Relaxed structures: Fm-3m Al(110) on I-4 BAsO4(100)

8 cells of Al(110) on 3 of BAsO4(100), with [001] along [011]; the film is strained by +4.8% and −3.2% in the plane and +0.0% along its normal. The learned potential PET-MAD placed the film on the substrate, for up to three pairs of terminations. DFT then relaxed up to 6 Å on each side of the interface, with the rest of the substrate held and the rest of the film rigid, and the same atoms of each slab alone.

The interface (Al72As27B27O108), relaxed in r2SCAN+rVV10:
234
Lattice="4.4472 6.8046 0 -8.8945 6.8046 0 0 0 48" pbc="T T F"
O -1.49 4.058 7.301
O -5.938 10.863 7.301
O -1.49 10.863 7.301
O -3.524 5.933 7.993
O 0.923 5.933 7.993
O -3.524 12.737 7.993
As -2.167 4.945 8.44
As 2.28 4.945 8.44
As -2.167 11.75 8.44
B -4.31 6.535 8.936
B 0.138 6.535 8.936
B -4.31 13.34 8.936
O -5.6 6.198 9.185
O -1.153 6.198 9.185
O 3.295 6.198 9.185
O -8.195 7.59 9.645
O -3.748 7.59 9.645
O 0.7 7.59 9.645
O -2.9 4.258 9.84
O 1.547 4.258 9.84
O -2.9 11.063 9.84
O -1.248 2.603 10.121
O -5.695 9.407 10.121
O -1.248 9.407 10.121
B -2.234 3.441 10.824
B 2.213 3.441 10.824
B -2.234 10.245 10.824
As -0.03 1.728 10.872
As -4.477 8.532 10.872
As -0.03 8.532 10.872
O -3.239 2.638 11.555
O 1.208 2.638 11.555
O -3.239 9.442 11.555
O -1.5 4.206 11.848
O -5.947 11.011 11.848
O -1.5 11.011 11.848
O -0.732 0.8 12.09
O -5.18 7.605 12.09
O -0.732 7.605 12.09
O -3.455 6.006 12.356
O 0.993 6.006 12.356
O -3.455 12.811 12.356
B 0 0 13.082
As -6.671 5.103 13.082
As -2.224 5.103 13.082
As 2.224 5.103 13.082
B -4.447 6.805 13.082
B 0 6.805 13.082
O -5.439 6.006 13.816
O -0.992 6.006 13.816
O 3.455 6.006 13.816
O -8.161 7.603 14.074
O -3.714 7.603 14.074
O 0.734 7.603 14.074
O -2.957 4.2 14.314
O 1.49 4.201 14.314
O -2.957 11.005 14.314
O -1.232 2.604 14.572
O -5.679 9.409 14.572
O -1.232 9.409 14.572
As 0 1.701 15.306
B -2.224 3.402 15.306
B 2.224 3.402 15.306
As -4.447 8.506 15.306
As 0 8.506 15.306
B -2.224 10.207 15.306
O -3.216 2.604 16.04
O 1.232 2.604 16.04
O -3.216 9.409 16.04
O -1.49 4.2 16.298
O -5.937 11.005 16.298
O -1.49 11.005 16.298
O -0.734 0.798 16.538
O -5.181 7.603 16.538
O -0.734 7.603 16.538
O -3.455 6.006 16.796
O 0.992 6.006 16.796
O -3.455 12.811 16.796
B 0 0 17.529
As -6.671 5.103 17.529
As -2.224 5.103 17.529
As 2.224 5.103 17.529
B -4.447 6.805 17.529
B 0 6.805 17.529
O -5.439 6.006 18.263
O -0.992 6.006 18.263
O 3.455 6.006 18.263
O -8.161 7.603 18.521
O -3.714 7.603 18.521
O 0.734 7.603 18.521
O -2.957 4.2 18.761
O 1.49 4.201 18.761
O -2.957 11.005 18.761
O -1.232 2.604 19.02
O -5.679 9.409 19.02
O -1.232 9.409 19.02
As 0 1.701 19.753
B -2.224 3.402 19.753
B 2.224 3.402 19.753
As -4.447 8.506 19.753
As 0 8.506 19.753
B -2.224 10.207 19.753
O -3.216 2.604 20.487
O 1.232 2.604 20.487
O -3.216 9.409 20.487
O -1.49 4.2 20.745
O -5.937 11.005 20.745
O -1.49 11.005 20.745
O -0.734 0.798 20.985
O -5.181 7.603 20.985
O -0.734 7.603 20.985
O -3.455 6.006 21.243
O 0.992 6.006 21.243
O -3.455 12.811 21.243
B 0.001 0 21.97
As -6.673 5.105 21.97
As -2.221 5.111 21.966
As 2.224 5.107 21.972
B -4.452 6.805 21.971
B 0.003 6.803 21.967
O -5.44 6.003 22.697
O -0.995 6.012 22.7
O 3.455 6.009 22.697
O -8.159 7.616 22.95
O -3.723 7.614 22.959
O 0.741 7.607 22.953
O -2.949 4.218 23.198
O 1.476 4.224 23.192
O -2.96 11.001 23.179
O -5.675 9.468 23.444
O -1.207 2.64 23.472
O -1.224 9.426 23.461
As -4.435 8.581 24.141
As 0.034 1.735 24.17
B -2.21 3.431 24.2
B 2.233 3.475 24.225
As 0.029 8.551 24.151
B -2.203 10.262 24.217
O -3.204 2.62 24.916
O 1.238 2.626 24.925
O -3.214 9.43 24.921
O -1.522 4.233 25.198
O -5.997 11.082 25.182
O -1.536 11.072 25.166
O -0.714 0.802 25.381
O -0.676 7.626 25.398
O -5.196 7.663 25.371
O -7.677 6.272 25.732
O -3.278 6.36 25.731
O 1.24 6.276 25.835
B -4.604 6.6 26.032
B -4.52 13.35 26.031
B -0.035 6.594 26.08
As -2.276 5.11 26.475
As -2.329 11.737 26.603
As 2.165 4.912 26.671
O -5.312 5.914 26.955
O -0.848 5.939 26.995
O 3.646 5.878 26.974
O -2.861 4.394 27.869
O 0.403 2.679 28.654
O -1.787 9.587 28.671
Al -3 5.138 29.6
Al -7.331 8.595 29.605
Al -0.666 8.641 29.616
Al -0.682 3.53 29.722
Al -5.126 6.981 29.696
Al 1.525 7.009 29.691
Al -2.961 10.435 29.652
Al -5.168 12.102 29.732
Al -0.753 6.067 30.884
Al -2.933 2.729 31.011
Al -7.376 6.137 30.97
Al -5.154 9.536 30.954
Al -0.728 0.971 31.134
Al -5.137 4.506 31.118
Al 1.533 4.49 31.127
Al -2.932 7.738 31.068
Al -0.703 3.579 32.525
Al -2.907 5.281 32.505
Al -5.183 7.023 32.496
Al 1.453 7.003 32.487
Al -7.388 8.709 32.466
Al -0.734 8.704 32.462
Al -2.932 10.382 32.472
Al -5.132 12.075 32.519
Al -0.722 1.045 33.94
Al -2.947 2.74 33.929
Al -5.168 4.443 33.941
Al 1.504 4.448 33.945
Al -7.384 6.15 33.932
Al -0.722 6.159 33.934
Al -2.94 7.871 33.933
Al -5.165 9.552 33.919
Al -0.721 3.601 35.392
Al -2.945 5.302 35.392
Al -5.168 7.003 35.392
Al 1.502 7.004 35.392
Al -7.392 8.705 35.392
Al -0.721 8.705 35.392
Al -2.945 10.406 35.392
Al -5.169 12.107 35.392
Al -0.72 1.047 36.827
Al -2.944 2.748 36.827
Al -5.167 4.45 36.827
Al 1.503 4.45 36.827
Al -7.391 6.151 36.827
Al -0.72 6.151 36.827
Al -2.944 7.852 36.827
Al -5.167 9.553 36.827
Al -0.718 3.598 38.193
Al -2.942 5.299 38.193
Al -5.165 7 38.193
Al 1.506 7.001 38.193
Al -7.389 8.702 38.193
Al -0.718 8.702 38.193
Al -2.942 10.403 38.193
Al -5.165 12.104 38.193
Al -0.718 1.046 39.66
Al -2.942 2.747 39.66
Al -5.165 4.448 39.66
Al 1.506 4.448 39.66
Al -7.389 6.149 39.66
Al -0.718 6.149 39.66
Al -2.942 7.85 39.66
Al -5.165 9.551 39.66
Al -0.719 3.595 40.965
Al -2.942 5.296 40.965
Al -5.166 6.997 40.965
Al 1.505 6.997 40.965
Al -7.389 8.698 40.965
Al -0.719 8.698 40.965
Al -2.942 10.399 40.965
Al -5.166 12.101 40.965

The strained slab of Fm-3m Al(110) alone (Al72), relaxed in r2SCAN+rVV10:
72
Lattice="4.4472 6.8046 0 -8.8945 6.8046 0 0 0 25.6" pbc="T T F"
Al -0.69 3.728 7.142
Al -2.914 5.43 7.142
Al -5.137 7.131 7.142
Al 1.533 7.131 7.142
Al -7.361 8.832 7.142
Al -0.69 8.832 7.142
Al -2.914 10.533 7.142
Al -5.137 12.234 7.142
Al -0.69 1.177 8.468
Al -2.914 2.878 8.468
Al -5.138 4.579 8.468
Al 1.533 4.579 8.468
Al -7.361 6.28 8.468
Al -0.69 6.28 8.468
Al -2.914 7.981 8.468
Al -5.138 9.682 8.468
Al -0.69 3.729 9.937
Al -2.914 5.43 9.937
Al -5.138 7.131 9.937
Al 1.533 7.131 9.937
Al -7.361 8.833 9.937
Al -0.69 8.833 9.937
Al -2.914 10.534 9.937
Al -5.138 12.235 9.937
Al -0.691 1.178 11.357
Al -2.914 2.879 11.357
Al -5.138 4.58 11.357
Al 1.533 4.58 11.357
Al -7.361 6.282 11.357
Al -0.691 6.282 11.357
Al -2.914 7.983 11.357
Al -5.138 9.684 11.357
Al -0.691 3.731 12.795
Al -2.915 5.432 12.795
Al -5.138 7.133 12.795
Al 1.533 7.133 12.795
Al -7.362 8.834 12.795
Al -0.691 8.834 12.795
Al -2.915 10.536 12.795
Al -5.138 12.237 12.795
Al -0.69 1.177 14.23
Al -2.913 2.878 14.23
Al -5.137 4.579 14.23
Al 1.534 4.579 14.23
Al -7.361 6.28 14.23
Al -0.69 6.281 14.23
Al -2.914 7.982 14.23
Al -5.137 9.683 14.23
Al -0.688 3.728 15.596
Al -2.911 5.429 15.596
Al -5.135 7.13 15.596
Al 1.536 7.13 15.596
Al -7.358 8.831 15.596
Al -0.688 8.831 15.596
Al -2.911 10.533 15.596
Al -5.135 12.234 15.596
Al -0.688 1.175 17.063
Al -2.911 2.877 17.063
Al -5.135 4.578 17.063
Al 1.536 4.578 17.063
Al -7.359 6.279 17.063
Al -0.688 6.279 17.063
Al -2.911 7.98 17.063
Al -5.135 9.681 17.063
Al -0.688 3.724 18.368
Al -2.912 5.426 18.368
Al -5.136 7.127 18.368
Al 1.535 7.127 18.368
Al -7.359 8.828 18.368
Al -0.688 8.828 18.368
Al -2.912 10.529 18.368
Al -5.136 12.23 18.368
